Relaxed point defects in SbPO5 (C2/c)

Each is one defect in a periodic cell, named by the atoms that it adds and removes. Nearby atoms may have rearranged, and its site needn't be the most stable one. Unless it was free, the lattice is the bulk crystal's, which may come from another functional.

Sb in place of one O atom (O49P10Sb11, charge +3), loosely relaxed in r2SCAN:
70
Lattice="-6.5261 -4.0449 6.3073 -7.0599 -4.0449 -6.3887 3.1296 -8.0898 -6.3277" pbc="T T T"
P -4.735 -10.986 -11.118
O -3.976 -11.76 -10.051
Sb -5.534 -8.299 -9.568
O -3.621 -8.622 -9.062
O -7.087 -12.638 -8.985
O -1.858 -10.376 -8.714
P -6.35 -13.52 -7.988
P -2.849 -9.448 -8.009
O -6.286 -8.907 -7.955
O 0.538 -8.845 -7.922
O -3.876 -10.272 -7.196
O -2.122 -8.502 -7.067
O -5.627 -12.619 -6.973
Sb -3.831 -12.078 -6.449
Sb -7.019 -8.092 -6.37
Sb -0.299 -8.074 -6.375
O -5.186 -7.618 -5.79
O -8.542 -11.775 -5.716
O -10.254 -14.223 -5.649
O -6.856 -9.902 -5.575
O -0.151 -9.925 -5.62
O 1.546 -7.868 -5.636
O -3.417 -5.861 -5.541
O -4.484 -11.388 -4.802
P -7.819 -10.802 -4.8
O -1.099 -7.388 -4.772
O -7.83 -7.328 -4.802
P -4.431 -6.739 -4.785
O -8.918 -9.862 -4.143
O 1.297 -6.007 -4.036
O -5.445 -5.877 -4.012
O -2.069 -9.918 -3.934
O -3.694 -7.636 -3.789
O -7.075 -11.558 -3.712
Sb -5.218 -12.134 -3.183
Sb -8.488 -8.057 -3.173
Sb -1.868 -8.065 -3.159
Sb -5.227 -4.085 -3.204
O -6.697 -8.627 -2.659
O -11.795 -10.374 -2.596
O -3.404 -4.563 -2.545
O -8.413 -6.253 -2.411
O -4.93 -10.364 -2.32
O -1.646 -6.312 -2.257
O -9.398 -8.84 -1.692
P -5.951 -9.466 -1.608
O -2.62 -8.821 -1.565
O -5.981 -4.78 -1.552
P -2.59 -5.353 -1.543
O -10.459 -6.349 -0.929
O -0.175 -2.311 -0.911
O -6.965 -10.304 -0.815
O -11.985 -8.659 -0.743
O -5.241 -8.506 -0.654
O -3.552 -6.167 -0.581
O -1.827 -4.424 -0.609
Sb -10.178 -8.124 -0.068
Sb -3.363 -8.314 0.101
O -8.324 -7.547 0.469
O -5 -3.673 0.696
O -6.519 -5.814 0.817
O -10.966 -7.393 1.516
P -7.583 -6.747 1.526
Sb -4.197 -5.559 1.465
P -4.216 -2.62 1.577
O -8.546 -5.856 2.306
O -6.797 -7.687 2.44
O -3.4 -3.654 2.433
O -6.457 -4.552 3.664
P -5.724 -5.446 4.667

Sb in place of one O atom (O49P10Sb11, charge +5), loosely relaxed in r2SCAN:
70
Lattice="-6.5261 -4.0449 6.3073 -7.0599 -4.0449 -6.3887 3.1296 -8.0898 -6.3277" pbc="T T T"
O -3.696 -8.543 -8.97
O -7.035 -12.51 -8.904
O -1.947 -10.269 -8.738
O -6.243 -8.857 -8.051
P -6.312 -13.461 -7.969
P -3.031 -9.482 -7.975
O 0.478 -8.945 -7.923
O -4.034 -10.412 -7.291
O -5.449 -12.724 -6.982
O -2.314 -8.684 -6.876
O -7.212 -6.217 -6.828
Sb -0.488 -8.183 -6.463
Sb -3.644 -12.119 -6.352
Sb -6.867 -8.226 -6.401
O -8.372 -11.585 -5.866
O 1.402 -7.46 -5.909
O -5.124 -7.59 -5.76
O -10.367 -13.832 -5.666
O -6.62 -9.876 -5.401
O 0.125 -9.88 -5.399
O -3.4 -5.772 -5.424
P -7.673 -10.792 -4.754
O -1.079 -7.41 -4.82
P -4.393 -6.713 -4.751
O -4.347 -11.423 -4.719
O -7.743 -7.483 -4.708
Sb -7.811 -5.484 -4.74
O 1.2 -5.712 -4.111
O -8.728 -9.955 -4.008
O -5.464 -5.781 -4.03
O -1.922 -9.956 -3.917
O -7.037 -11.768 -3.804
O -3.688 -7.571 -3.722
Sb -5.209 -12.197 -3.183
Sb -1.827 -8.094 -3.193
Sb -8.7 -8.244 -3.097
Sb -4.897 -4.008 -3.035
O -8.532 -6.245 -2.653
O -3.102 -4.359 -2.489
O -5.148 -10.341 -2.408
O -1.52 -6.291 -2.377
O -11.872 -10.348 -2.258
O -6.82 -8.426 -2.349
O -6.105 -4.72 -1.756
P -6.204 -9.6 -1.612
O -9.532 -8.905 -1.557
O -2.668 -8.779 -1.593
P -2.423 -5.387 -1.56
O -7.302 -10.492 -1.054
O -10.401 -6.328 -0.943
O -3.543 -6.187 -0.854
O -12.041 -8.499 -0.546
O -1.672 -4.594 -0.489
O -5.414 -9.051 -0.304
Sb -10.177 -8.044 0.028
Sb -3.131 -7.904 0.032
O -8.309 -7.604 0.526
O -4.883 -3.44 0.451
O -6.513 -5.848 0.707
P -4.8 -10.086 0.825
O -4.132 -7.242 1.519
P -7.535 -6.695 1.493
O -11.039 -7.279 1.584
P -4.122 -2.75 1.582
O -8.559 -5.841 2.247
O -3.37 -3.769 2.426
O -6.775 -7.533 2.519
Sb -4.956 -7.995 3.102
O -6.57 -4.535 3.926
P -5.733 -5.349 4.876

Sb in place of one O atom (O49P10Sb11, charge +7), loosely relaxed in r2SCAN:
70
Lattice="-6.5261 -4.0449 6.3073 -7.0599 -4.0449 -6.3887 3.1296 -8.0898 -6.3277" pbc="T T T"
P -5.14 -11.153 -10.768
O -4.041 -11.667 -9.928
O -1.841 -10.181 -9.135
O -3.66 -8.576 -9.136
O -7.146 -12.729 -8.842
P -2.863 -9.354 -8.113
O -6.132 -8.834 -7.952
P -6.216 -13.404 -7.861
O -3.622 -10.406 -7.357
O -2.086 -8.43 -7.217
O -5.439 -12.35 -7.1
O -6.992 -6.18 -7.055
Sb -7.059 -8.074 -6.434
Sb -0.334 -8.132 -6.387
Sb -3.638 -12.108 -6.299
O -7.219 -10.063 -5.853
O -0.207 -9.945 -5.617
O 1.588 -7.842 -5.62
O -3.645 -6.023 -5.644
O -5.303 -7.932 -5.508
O -8.72 -12.144 -5.414
O -7.998 -7.396 -4.906
O -4.652 -3.388 -4.853
O -4.546 -11.337 -4.787
P -7.983 -10.81 -4.801
Sb -7.516 -13.623 -4.665
O -0.967 -7.396 -4.728
P -4.561 -6.867 -4.726
O -5.598 -5.897 -4.075
O 1.348 -5.769 -4.145
O -8.954 -10 -4.004
O -2.148 -9.874 -3.96
O -7.027 -11.775 -3.905
O -3.722 -7.52 -3.632
Sb -8.683 -8.083 -3.283
Sb -1.874 -8.091 -3.173
Sb -4.999 -11.944 -3.052
Sb -5.272 -4.259 -3.113
O -6.855 -8.742 -2.81
O -3.368 -4.554 -2.81
O -11.644 -10.281 -2.444
O -1.568 -6.287 -2.383
O -4.905 -10.177 -2.275
O -8.48 -6.372 -2.193
O -5.947 -12.832 -1.659
P -6.099 -9.393 -1.665
O -9.268 -8.922 -1.666
P -2.473 -5.239 -1.746
O -5.921 -4.879 -1.484
O -2.631 -8.741 -1.442
O -1.711 -4.151 -1.035
O -11.921 -8.298 -0.903
O -6.93 -10.311 -0.78
O -5.493 -8.262 -0.795
O -3.407 -5.916 -0.683
Sb -3.723 -7.745 -0.261
O -10.171 -6.092 -0.329
Sb -10.129 -8.315 -0.131
O -6.811 -5.912 0.692
O -8.444 -7.892 0.805
O -5.005 -3.71 0.778
O -4.267 -7.344 1.483
P -7.647 -6.833 1.545
P -4.251 -2.684 1.63
O -8.759 -5.84 2.242
O -6.853 -7.486 2.654
O -3.45 -3.467 2.675
Sb -4.973 -7.987 3.165
O -6.41 -4.617 3.622
P -5.595 -5.359 4.7

Sb in place of one O atom (O49P10Sb11, charge -1), loosely relaxed in r2SCAN:
70
Lattice="-6.5261 -4.0449 6.3073 -7.0599 -4.0449 -6.3887 3.1296 -8.0898 -6.3277" pbc="T T T"
P -4.751 -11.1 -11.171
O -3.895 -11.829 -10.15
O -3.675 -8.779 -9.073
O -1.775 -10.335 -8.721
P -6.409 -13.392 -8.121
P -2.844 -9.487 -8.018
O 0.529 -8.803 -7.954
O -6.214 -8.969 -7.865
O -5.912 -12.159 -7.426
O -2.14 -8.417 -7.172
O -3.714 -10.327 -7.089
Sb -4.015 -12.242 -6.481
Sb -0.342 -8.119 -6.401
Sb -6.998 -8.031 -6.408
O -5.133 -7.493 -5.934
O -10.41 -14.328 -5.801
O -8.34 -11.529 -5.82
O -0.332 -10.035 -5.763
O 1.488 -8.057 -5.604
O -3.346 -5.775 -5.566
O -6.702 -9.682 -5.361
O -1.19 -7.401 -4.855
P -4.395 -6.668 -4.883
P -7.726 -10.663 -4.769
O -7.815 -7.221 -4.845
O -4.553 -11.24 -4.727
O -2.187 -9.939 -4.062
O -8.808 -9.751 -4.067
O -5.396 -5.814 -4.127
O 1.261 -6.237 -3.993
O -3.731 -7.621 -3.884
O -7.1 -11.49 -3.65
O -0.729 -3.947 -3.537
Sb -5.216 -11.995 -3.165
Sb -1.931 -8.113 -3.248
Sb -8.505 -7.943 -3.199
Sb 1.393 -4.408 -3.236
Sb -5.13 -4.057 -3.2
O -0.132 -8.872 -2.952
O -3.242 -4.532 -2.677
O -11.774 -9.933 -2.624
O -6.746 -8.513 -2.569
O -1.571 -6.365 -2.378
O -8.366 -6.16 -2.35
O -4.998 -10.242 -2.236
O -9.355 -8.717 -1.655
O -2.59 -8.86 -1.627
P -2.539 -5.406 -1.642
O -5.833 -4.742 -1.62
P -6.015 -9.369 -1.512
O -0.103 -2.23 -0.954
O -10.4 -6.207 -0.889
O -7.001 -10.283 -0.766
O -3.539 -6.214 -0.833
O -1.753 -4.506 -0.664
O -11.985 -8.544 -0.559
O -5.316 -8.439 -0.557
Sb -10.12 -7.996 -0.053
Sb -3.294 -8.251 0.055
O -8.286 -7.443 0.525
O -4.992 -3.906 0.947
O -6.271 -6.267 1.299
O -10.889 -7.28 1.538
P -4.261 -2.712 1.599
Sb -4.341 -5.797 1.691
P -7.605 -6.899 1.797
O -8.462 -5.778 2.378
O -3.343 -3.474 2.595
O -6.517 -4.237 3.919
P -5.7 -5.22 4.734

Sb in place of one O atom (O49P10Sb11, charge -3), loosely relaxed in r2SCAN:
70
Lattice="-6.5261 -4.0449 6.3073 -7.0599 -4.0449 -6.3887 3.1296 -8.0898 -6.3277" pbc="T T T"
P -4.901 -10.708 -11.078
O -3.833 -8.797 -9.242
O -7.077 -12.295 -8.682
O -1.87 -10.09 -8.576
O -6.298 -8.933 -8.121
P -6.14 -13.264 -7.978
P -3.049 -9.285 -8.008
O -3.956 -10.24 -7.19
O -2.604 -8.098 -7.22
O -5.463 -12.571 -6.798
Sb -6.971 -8.232 -6.521
Sb -0.505 -8.213 -6.431
Sb -3.548 -11.992 -6.303
O -5.131 -7.728 -5.878
O -8.627 -11.767 -5.763
O 1.454 -7.562 -5.754
O -6.876 -10.015 -5.686
O -10.381 -13.874 -5.595
O -3.561 -5.834 -5.253
O -7.725 -7.572 -4.912
P -7.837 -10.865 -4.825
O -4.316 -11.276 -4.712
O -1.151 -7.299 -4.688
P -4.531 -6.893 -4.721
Sb -7.785 -5.562 -4.65
O 1.022 -5.608 -4.306
O -8.842 -10.033 -4.045
O -6.995 -11.679 -3.866
O -5.642 -6.203 -3.942
O -3.756 -7.826 -3.79
O -1.911 -9.971 -3.678
Sb -5.135 -12.137 -3.204
Sb -5.293 -3.791 -3.239
Sb -1.848 -8.054 -3.147
Sb -8.772 -8.332 -2.985
O -6.704 -8.796 -2.728
O -8.158 -5.566 -2.636
O -3.428 -4.386 -2.551
O -11.733 -10.45 -2.351
O -1.727 -6.205 -2.397
O -4.857 -10.386 -2.292
O -5.851 -12.94 -1.711
P -5.951 -9.518 -1.639
O -2.607 -8.767 -1.556
P -2.678 -5.31 -1.616
O -5.884 -4.64 -1.474
O -9.418 -9.264 -1.358
O -10.041 -6.428 -1.214
O -6.939 -10.353 -0.841
O -3.624 -6.204 -0.801
O -0.121 -2.262 -0.781
O -11.98 -8.571 -0.688
O -5.268 -8.475 -0.735
O -1.833 -4.456 -0.659
Sb -10.077 -8.149 0.004
Sb -3.458 -8.05 -0.02
O -8.149 -7.62 0.485
O -4.852 -3.196 0.562
O -6.469 -5.757 0.82
O -10.752 -7.123 1.381
O -4.241 -7.202 1.505
P -7.532 -6.636 1.478
O -2.82 -2.068 1.574
P -4.117 -2.844 1.878
O -8.589 -5.743 2.099
O -6.882 -7.429 2.622
O -3.825 -4.101 2.648
Sb -5.055 -8.057 3.008
O -6.386 -4.613 3.681
P -5.646 -5.431 4.713

Sb in place of one O atom (O49P10Sb11, charge +2, atomic moments summing to 0.9 μB), loosely relaxed in r2SCAN:
70
Lattice="-6.5261 -4.0449 6.3073 -7.0599 -4.0449 -6.3887 3.1296 -8.0898 -6.3277" pbc="T T T"
P -4.739 -11.02 -11.116
O -3.968 -11.809 -10.06
O -7.066 -12.627 -8.99
O -3.604 -8.646 -9.029
O -1.846 -10.401 -8.68
P -6.335 -13.517 -7.995
P -2.851 -9.468 -7.991
O -6.261 -8.88 -7.954
O 0.514 -8.853 -7.937
O -3.874 -10.307 -7.184
O -5.597 -12.629 -6.984
O -2.121 -8.546 -7.02
Sb -3.802 -12.104 -6.429
Sb -7.009 -8.06 -6.388
Sb -0.292 -8.104 -6.372
O -8.422 -11.766 -5.793
O -5.175 -7.601 -5.794
O -10.257 -14.276 -5.66
O -0.142 -9.959 -5.619
O -6.816 -9.85 -5.555
O 1.55 -7.911 -5.645
O -3.414 -5.843 -5.547
O -4.483 -11.388 -4.804
P -7.782 -10.79 -4.836
O -1.089 -7.399 -4.776
O -7.831 -7.331 -4.805
P -4.417 -6.732 -4.79
O -8.922 -9.878 -4.188
O 1.304 -6.068 -4.015
O -5.428 -5.882 -4.004
O -2.05 -9.93 -3.946
O -3.674 -7.636 -3.807
O -7.071 -11.519 -3.707
Sb -5.232 -12.117 -3.183
Sb -8.514 -8.07 -3.189
Sb -1.851 -8.07 -3.166
Sb 1.505 -4.239 -3.217
Sb -5.221 -4.088 -3.197
O -6.732 -8.637 -2.649
O -3.375 -4.539 -2.595
O -11.798 -10.26 -2.546
O -8.416 -6.268 -2.421
O -4.95 -10.355 -2.322
O -1.643 -6.307 -2.275
O -9.412 -8.834 -1.69
P -5.976 -9.47 -1.597
O -2.609 -8.855 -1.599
P -2.578 -5.324 -1.571
O -5.974 -4.805 -1.549
O -10.462 -6.328 -0.938
O -0.171 -2.256 -0.87
O -6.98 -10.332 -0.815
O -12.028 -8.573 -0.691
O -5.257 -8.527 -0.651
O -1.796 -4.388 -0.66
O -3.547 -6.099 -0.623
Sb -10.198 -8.102 -0.071
Sb -3.319 -8.348 0.088
O -8.354 -7.512 0.452
O -4.997 -3.706 0.701
O -6.529 -5.838 0.865
O -10.964 -7.381 1.527
Sb -4.187 -5.674 1.464
P -7.643 -6.742 1.558
P -4.211 -2.66 1.573
O -8.617 -5.799 2.264
O -3.401 -3.678 2.442
O -6.959 -7.678 2.529
O -6.498 -4.493 3.711
P -5.73 -5.381 4.696

Sb in place of one O atom (O49P10Sb11, charge +4, atomic moments summing to 0.8 μB), loosely relaxed in r2SCAN:
70
Lattice="-6.5261 -4.0449 6.3073 -7.0599 -4.0449 -6.3887 3.1296 -8.0898 -6.3277" pbc="T T T"
O -7.03 -12.464 -8.876
O -3.704 -8.503 -8.899
O -1.887 -10.158 -8.638
O -6.289 -8.901 -8.082
P -6.297 -13.446 -7.982
P -3.019 -9.428 -7.897
O 0.485 -8.939 -7.914
O -4.011 -10.402 -7.26
O -5.461 -12.736 -6.952
O -2.326 -8.621 -6.787
O -7.182 -6.226 -6.84
Sb -6.925 -8.236 -6.449
Sb -0.451 -8.203 -6.42
O -8.391 -11.599 -5.854
O -5.102 -7.698 -5.897
O 1.437 -7.464 -5.917
O -10.344 -13.82 -5.686
O -3.44 -5.823 -5.472
O -6.654 -9.881 -5.442
O 0.068 -9.884 -5.416
P -4.405 -6.826 -4.85
P -7.686 -10.791 -4.759
O -1.025 -7.376 -4.792
O -4.381 -11.424 -4.714
O -7.737 -7.482 -4.73
Sb -7.51 -5.471 -4.629
O -5.518 -5.988 -4.113
O 1.246 -5.732 -4.109
O -8.732 -9.941 -4.017
O -1.921 -9.943 -3.864
O -7.039 -11.755 -3.805
O -3.685 -7.683 -3.833
Sb -5.215 -12.206 -3.172
Sb -1.824 -8.066 -3.197
Sb -8.692 -8.217 -3.119
Sb -5.095 -3.853 -3.107
O -8.476 -6.211 -2.661
O -3.297 -4.354 -2.506
O -5.144 -10.346 -2.4
O -1.638 -6.235 -2.425
O -11.871 -10.344 -2.29
O -6.816 -8.439 -2.347
P -6.202 -9.609 -1.602
O -9.491 -8.915 -1.572
O -2.682 -8.741 -1.604
P -2.551 -5.331 -1.604
O -6.034 -4.769 -1.635
O -7.285 -10.51 -1.035
O -10.373 -6.367 -1.031
O -3.594 -6.173 -0.823
O -12.023 -8.511 -0.55
O -1.741 -4.537 -0.559
O -5.407 -9.051 -0.296
Sb -10.141 -8.057 0.014
Sb -3.151 -7.883 0.024
Sb -6.769 -4.047 0
O -8.267 -7.611 0.512
O -4.919 -3.448 0.522
P -4.772 -10.099 0.819
O -6.501 -5.846 0.789
O -4.126 -7.255 1.541
O -10.876 -7.196 1.536
P -7.531 -6.716 1.52
P -4.134 -2.721 1.6
O -8.552 -5.866 2.284
O -3.369 -3.74 2.45
O -6.786 -7.581 2.536
Sb -4.956 -8.015 3.112
O -6.563 -4.527 3.931
P -5.723 -5.355 4.868

Sb in place of one O atom (O49P10Sb11, charge +6, atomic moments summing to 0.9 μB), loosely relaxed in r2SCAN:
70
Lattice="-6.5261 -4.0449 6.3073 -7.0599 -4.0449 -6.3887 3.1296 -8.0898 -6.3277" pbc="T T T"
P -5.169 -11.19 -10.74
O -4.04 -11.678 -9.927
O -3.666 -8.693 -9.174
O -1.85 -10.311 -9.001
O -7.094 -12.714 -8.896
P -2.88 -9.426 -8.093
P -6.211 -13.434 -7.887
O -6.125 -8.818 -7.941
O -3.679 -10.392 -7.259
O -2.121 -8.422 -7.257
O -5.469 -12.397 -7.063
O -6.996 -6.158 -7.066
Sb -0.377 -8.126 -6.395
Sb -7.042 -8.033 -6.427
O -7.126 -9.951 -5.802
O -0.264 -9.956 -5.664
O -3.638 -6.024 -5.655
O -8.778 -11.867 -5.575
O 1.538 -7.896 -5.575
O -5.278 -7.917 -5.52
O -7.957 -7.327 -4.897
O -4.557 -11.329 -4.793
P -7.986 -10.706 -4.831
O -4.632 -3.487 -4.843
Sb -7.601 -13.631 -4.699
O -1.033 -7.397 -4.748
P -4.538 -6.865 -4.723
O 1.298 -5.816 -4.115
O -8.957 -9.879 -4.039
O -2.149 -9.888 -3.955
O -5.58 -5.925 -4.046
O -7.091 -11.681 -3.92
O -3.701 -7.525 -3.634
Sb -8.634 -8.036 -3.277
Sb -1.867 -8.11 -3.161
Sb -5.057 -11.968 -3.094
Sb -5.249 -4.279 -3.093
O -6.809 -8.694 -2.768
O -3.343 -4.576 -2.806
O -11.653 -10.29 -2.461
O -4.904 -10.215 -2.291
O -1.549 -6.31 -2.347
O -8.404 -6.324 -2.249
O -5.986 -12.827 -1.667
O -9.233 -8.885 -1.669
P -2.461 -5.249 -1.734
P -6.046 -9.385 -1.649
O -2.623 -8.779 -1.461
O -5.94 -4.884 -1.47
O -11.915 -8.299 -0.952
O -1.703 -4.165 -1.012
O -6.903 -10.296 -0.769
O -5.376 -8.309 -0.767
O -3.428 -5.911 -0.697
O -10.188 -6.172 -0.451
Sb -3.603 -7.741 -0.212
Sb -10.131 -8.307 -0.142
Sb -6.786 -4.043 0.049
O -6.801 -5.929 0.711
O -8.458 -7.877 0.824
O -5.018 -3.752 0.823
O -4.304 -7.371 1.493
P -7.659 -6.828 1.572
P -4.258 -2.696 1.63
O -8.76 -5.819 2.242
O -6.865 -7.495 2.676
O -3.413 -3.427 2.673
Sb -4.975 -8.011 3.165
O -6.451 -4.629 3.607
P -5.604 -5.353 4.667

Sb in place of one P atom (O50P9Sb11, charge -2), loosely relaxed in r2SCAN:
70
Lattice="-6.5261 -4.0449 6.3073 -7.0599 -4.0449 -6.3887 3.1296 -8.0898 -6.3277" pbc="T T T"
Sb -4.733 -10.957 -11.129
O -3.931 -11.953 -9.677
O -6.953 -12.626 -8.982
O -3.704 -8.668 -8.973
O -1.884 -10.365 -8.638
O 0.294 -8.958 -8.151
P -2.931 -9.487 -7.953
P -6.228 -13.482 -7.946
O -6.271 -8.751 -7.92
O -3.877 -10.368 -7.123
O -5.483 -12.577 -6.976
O -2.229 -8.524 -6.983
Sb -0.331 -8.18 -6.498
Sb -7.05 -8.022 -6.357
O 1.546 -7.837 -6.247
O -8.537 -11.453 -5.923
O -5.189 -7.578 -5.786
O -9.978 -13.785 -5.592
O -0.114 -9.996 -5.641
O -3.431 -5.847 -5.552
O -6.762 -9.774 -5.467
O -4.455 -11.398 -4.787
P -7.824 -10.681 -4.836
O -0.933 -7.428 -4.818
O -7.849 -7.281 -4.775
P -4.392 -6.759 -4.783
O -4.549 -3.389 -4.756
O -8.846 -9.835 -4.052
O -2.026 -9.899 -4.008
O 1.051 -5.669 -4.006
O -7.134 -11.63 -3.873
O -3.598 -7.699 -3.895
O -5.352 -5.951 -3.913
Sb -5.302 -12.142 -3.253
Sb -8.593 -8.065 -3.187
Sb -1.754 -8.079 -3.219
Sb -5.172 -4.135 -3.075
O -6.743 -8.521 -2.602
O -3.259 -4.462 -2.608
O -11.816 -10.272 -2.395
O -5.049 -10.342 -2.447
O -1.534 -6.241 -2.426
O -8.334 -6.298 -2.316
O -2.561 -8.772 -1.651
P -6.022 -9.469 -1.634
O -9.413 -8.806 -1.624
P -2.533 -5.391 -1.629
O -5.782 -4.898 -1.407
O -7.069 -10.35 -0.949
O -3.571 -6.277 -0.941
O -10.375 -6.241 -0.842
O -0.234 -2.171 -0.771
O -12.083 -8.464 -0.72
O -5.231 -8.641 -0.633
O -1.822 -4.531 -0.588
Sb -10.216 -8.073 -0.037
Sb -3.35 -8.051 -0.03
Sb -6.76 -4.089 0.004
O -8.345 -7.695 0.615
O -4.947 -3.711 0.74
O -6.619 -5.9 0.809
O -4.185 -7.275 1.546
P -7.661 -6.722 1.571
P -4.173 -2.721 1.588
O -8.73 -5.789 2.142
O -3.369 -3.504 2.621
O -6.955 -7.453 2.698
Sb -5.031 -8.029 3.123
O -6.581 -4.536 3.711
P -5.783 -5.352 4.724

Sb in place of one P atom (O50P9Sb11, charge -1, atomic moments summing to 0.8 μB), loosely relaxed in r2SCAN:
70
Lattice="-6.5261 -4.0449 6.3073 -7.0599 -4.0449 -6.3887 3.1296 -8.0898 -6.3277" pbc="T T T"
Sb -4.729 -10.898 -11.136
O -3.935 -11.943 -9.759
O -6.978 -12.633 -8.973
O -3.713 -8.676 -8.991
O -1.885 -10.363 -8.672
O 0.325 -8.935 -8.117
P -2.926 -9.487 -7.969
P -6.237 -13.487 -7.946
O -6.264 -8.751 -7.922
O -3.868 -10.369 -7.138
O -5.485 -12.571 -6.991
O -2.214 -8.521 -7.012
Sb -0.329 -8.18 -6.474
Sb -7.049 -8.027 -6.359
O 1.559 -7.861 -6.162
O -8.561 -11.459 -5.905
O -5.195 -7.58 -5.777
O -9.964 -13.772 -5.607
O -0.126 -9.996 -5.645
O -3.436 -5.841 -5.557
O -6.774 -9.784 -5.482
O -4.455 -11.398 -4.79
P -7.827 -10.686 -4.828
O -0.94 -7.427 -4.806
O -7.842 -7.292 -4.776
P -4.395 -6.753 -4.784
O -4.543 -3.376 -4.767
O -2.03 -9.897 -4.002
O -8.839 -9.838 -4.034
O 1.04 -5.671 -3.984
O -7.124 -11.637 -3.876
O -3.596 -7.687 -3.893
O -5.353 -5.937 -3.917
Sb -5.292 -12.142 -3.249
Sb -8.592 -8.065 -3.187
Sb -1.766 -8.084 -3.213
Sb -5.172 -4.124 -3.101
O -6.749 -8.526 -2.574
O -3.274 -4.464 -2.6
O -11.809 -10.277 -2.408
O -5.046 -10.348 -2.434
O -1.55 -6.253 -2.424
O -8.346 -6.298 -2.326
P -6.016 -9.474 -1.62
O -9.41 -8.804 -1.62
O -2.577 -8.772 -1.646
P -2.541 -5.393 -1.627
O -5.815 -4.87 -1.448
O -7.048 -10.359 -0.915
O -3.585 -6.273 -0.929
O -10.373 -6.252 -0.831
O -0.223 -2.185 -0.776
O -12.067 -8.48 -0.719
O -5.215 -8.651 -0.615
O -1.815 -4.537 -0.595
Sb -10.213 -8.076 -0.037
Sb -3.353 -8.035 -0.038
Sb -6.767 -4.086 -0.004
O -8.359 -7.693 0.625
O -4.959 -3.711 0.741
O -6.626 -5.898 0.781
O -4.189 -7.29 1.546
P -7.652 -6.72 1.564
P -4.18 -2.723 1.589
O -8.709 -5.796 2.171
O -3.366 -3.505 2.615
O -6.921 -7.464 2.67
Sb -5.028 -8.02 3.133
O -6.575 -4.532 3.724
P -5.775 -5.36 4.723

P in place of one O atom (O49P11Sb10, charge +1), loosely relaxed in r2SCAN:
70
Lattice="-6.5261 -4.0449 6.3073 -7.0599 -4.0449 -6.3887 3.1296 -8.0898 -6.3277" pbc="T T T"
P -4.702 -10.748 -11.135
O -3.918 -11.638 -10.163
Sb -5.578 -8.11 -9.432
O -3.633 -8.497 -8.996
O -6.996 -12.568 -8.913
O -1.885 -10.298 -8.738
P -6.248 -13.498 -7.964
P -2.855 -9.365 -8.01
O 0.541 -8.872 -7.957
O -6.272 -8.885 -7.858
O -3.896 -10.215 -7.231
O -5.442 -12.651 -6.952
O -2.087 -8.511 -7.018
Sb -3.659 -11.967 -6.452
Sb -0.226 -8.099 -6.376
Sb -7.093 -8.076 -6.326
O -8.61 -11.642 -5.798
O -5.257 -7.619 -5.689
O 1.606 -7.593 -5.74
O -10.254 -13.878 -5.584
O -0.038 -9.905 -5.568
O -3.49 -5.833 -5.57
O -6.848 -9.87 -5.504
O -4.357 -11.436 -4.787
P -7.845 -10.791 -4.794
O -1.003 -7.353 -4.802
O -7.917 -7.35 -4.778
P -4.447 -6.725 -4.762
O -8.885 -9.947 -4.014
O -2.02 -9.861 -4.013
O 1.348 -5.853 -3.953
O -5.415 -5.837 -3.954
O -7.054 -11.7 -3.848
O -3.635 -7.612 -3.829
O -0.525 -3.735 -3.551
Sb -5.206 -12.16 -3.215
Sb -8.656 -8.116 -3.208
Sb -1.782 -8.049 -3.21
Sb -5.196 -4.012 -3.225
O -6.805 -8.62 -2.674
O -3.312 -4.374 -2.646
O -4.993 -10.351 -2.451
O -1.558 -6.213 -2.486
O -8.402 -6.308 -2.401
O -11.808 -10.381 -2.109
P -6.024 -9.487 -1.693
P -2.568 -5.343 -1.719
O -9.457 -8.833 -1.636
O -2.567 -8.812 -1.635
O -5.981 -4.753 -1.602
O -3.616 -6.268 -1.107
O -7.006 -10.379 -0.926
O -10.383 -6.263 -0.857
O -5.277 -8.582 -0.727
O -0.283 -2.194 -0.667
O -12.128 -8.438 -0.614
O -1.842 -4.539 -0.639
Sb -10.231 -8.075 -0.063
Sb -3.419 -8.051 -0.112
O -8.305 -7.667 0.536
O -4.947 -3.557 0.569
O -6.26 -6.234 0.954
O -10.938 -7.293 1.519
P -4.624 -6.422 1.458
P -7.594 -6.923 1.642
P -4.166 -2.663 1.556
O -8.486 -5.802 2.141
O -3.433 -3.575 2.534
O -6.512 -4.617 3.744
P -5.79 -5.388 4.864
